Relaxed crystal structures

Ca2Fe2O5 (Pmc21), relaxed in r2SCAN+U:
{"group": "Pmc2_1", "cell": {"a": 7.505, "b": 5.617, "c": 5.393}, "sites": [["Ca", "4c", 0.215, 0.2097, 0], ["Fe", "2a", 0, 0.2583, 0.497], ["Fe", "2b", 0.5, 0.3319, 0.552], ["O", "2a", 0, 0.0107, 0.2367], ["O", "2a", 0, 0.4689, 0.7816], ["O", "2b", 0.5, 0.3572, 0.9078], ["O", "4c", 0.2812, 0.203, 0.4705]]}

Ca2Fe2O5 (C2), relaxed in r2SCAN+U:
{"group": "I2", "cell": {"a": 5.679, "b": 5.348, "c": 7.992, "beta": 92.47}, "sites": [["Fe", "4c", -0.0398, 0, 0.2295], ["O", "2a", 0, 0.067, 0], ["Ca", "2a", 0, 0.5117, 0], ["Ca", "2b", 0, 0.4677, 0.5], ["O", "4c", 0.1779, 0.1608, 0.362], ["O", "4c", 0.8386, 0.6736, 0.2575]]}

FeO (I41/acd), relaxed in r2SCAN+U:
{"group": "I4_1/acd", "origin": 2, "cell": {"a": 6.071, "c": 8.948}, "sites": [["Fe", "16c", 0, 0, 0], ["O", "16e", 0.0238, 0, 0.25]]}
